Relaxed structures: Y3ScO6

In Y3ScO6, every Y atom was replaced by Al, Ga or In. Each began in the structure of Y3ScO6, and the atoms and the lattice relaxed within its symmetry.

Al3ScO6 (R-3), relaxed in LDA (VASP):
{"group": "R-3", "cell": {"a": 8.236, "c": 9.672}, "sites": [["Al", "18f", 0.0362, 0.263, 0.206], ["O", "18f", 0.0085, 0.2177, 0.3921], ["O", "18f", 0.0215, 0.1914, 0.861], ["Sc", "3a", 0, 0, 0], ["Sc", "3b", 0, 0, 0.5]]}

Al3ScO6 (R-3), relaxed in r2SCAN+D3(BJ) (our DFT code):
{"group": "R-3", "cell": {"a": 8.274, "c": 9.692}, "sites": [["Al", "18f", 0.0345, 0.2619, 0.206], ["O", "18f", 0.0066, 0.2171, 0.3916], ["O", "18f", 0.021, 0.1909, 0.8604], ["Sc", "3a", 0, 0, 0], ["Sc", "3b", 0, 0, 0.5]]}

Ga3ScO6 (R-3), relaxed in r2SCAN (our DFT code):
{"group": "R-3", "cell": {"a": 8.52, "c": 10.031}, "sites": [["Ga", "18f", 0.0398, 0.2662, 0.208], ["O", "18f", 0.0139, 0.2143, 0.3933], ["O", "18f", 0.0189, 0.191, 0.8663], ["Sc", "3a", 0, 0, 0], ["Sc", "3b", 0, 0, 0.5]]}

Ga3ScO6 (R-3), relaxed in PBEsol (our DFT code):
{"group": "R-3", "cell": {"a": 8.515, "c": 10.068}, "sites": [["Ga", "18f", 0.0411, 0.267, 0.2084], ["O", "18f", 0.0154, 0.2142, 0.3937], ["O", "18f", 0.019, 0.1913, 0.8672], ["Sc", "3a", 0, 0, 0], ["Sc", "3b", 0, 0, 0.5]]}

Ga3ScO6 (R-3), relaxed in LDA (VASP):
{"group": "R-3", "cell": {"a": 8.455, "c": 9.956}, "sites": [["Ga", "18f", 0.0405, 0.2666, 0.2075], ["O", "18f", 0.0143, 0.2145, 0.3936], ["O", "18f", 0.0195, 0.1914, 0.8665], ["Sc", "3a", 0, 0, 0], ["Sc", "3b", 0, 0, 0.5]]}

Ga3ScO6 (R-3), relaxed in r2SCAN+D3(BJ) (our DFT code):
{"group": "R-3", "cell": {"a": 8.501, "c": 9.992}, "sites": [["Ga", "18f", 0.0397, 0.2662, 0.2076], ["O", "18f", 0.0132, 0.2142, 0.3932], ["O", "18f", 0.0191, 0.191, 0.8661], ["Sc", "3a", 0, 0, 0], ["Sc", "3b", 0, 0, 0.5]]}

In3ScO6 (R-3), relaxed in r2SCAN (our DFT code):
{"group": "R-3", "cell": {"a": 9.105, "c": 10.727}, "sites": [["In", "18f", 0.0418, 0.2676, 0.2072], ["O", "18f", 0.0228, 0.2104, 0.4004], ["O", "18f", 0.0246, 0.188, 0.8763], ["Sc", "3a", 0, 0, 0], ["Sc", "3b", 0, 0, 0.5]]}

In3ScO6 (R-3), relaxed in LDA (VASP):
{"group": "R-3", "cell": {"a": 9.029, "c": 10.624}, "sites": [["In", "18f", 0.0421, 0.2676, 0.2069], ["O", "18f", 0.0226, 0.2101, 0.4005], ["O", "18f", 0.0248, 0.1883, 0.8767], ["Sc", "3a", 0, 0, 0], ["Sc", "3b", 0, 0, 0.5]]}

In3ScO6 (R-3), relaxed in r2SCAN+D3(BJ) (our DFT code):
{"group": "R-3", "cell": {"a": 9.083, "c": 10.691}, "sites": [["In", "18f", 0.0419, 0.2677, 0.2069], ["O", "18f", 0.0223, 0.2101, 0.4002], ["O", "18f", 0.0247, 0.1882, 0.8763], ["Sc", "3a", 0, 0, 0], ["Sc", "3b", 0, 0, 0.5]]}

In3ScO6 (R-3), held on the lattice of Y3ScO6, relaxed in LDA (VASP):
{"group": "R-3", "cell": {"a": 9.322, "c": 10.796}, "sites": [["In", "18f", 0.0409, 0.2677, 0.2072], ["O", "18f", 0.0244, 0.1873, 0.8763], ["O", "18f", 0.0279, 0.2124, 0.4023], ["Sc", "3a", 0, 0, 0], ["Sc", "3b", 0, 0, 0.5]]}

In3ScO6 (R-3), held on the lattice of Y3ScO6, relaxed in r2SCAN+D3(BJ) (our DFT code):
{"group": "R-3", "cell": {"a": 9.421, "c": 10.919}, "sites": [["In", "18f", 0.0408, 0.2677, 0.2076], ["O", "18f", 0.0241, 0.1871, 0.8759], ["O", "18f", 0.0283, 0.2126, 0.402], ["Sc", "3a", 0, 0, 0], ["Sc", "3b", 0, 0, 0.5]]}
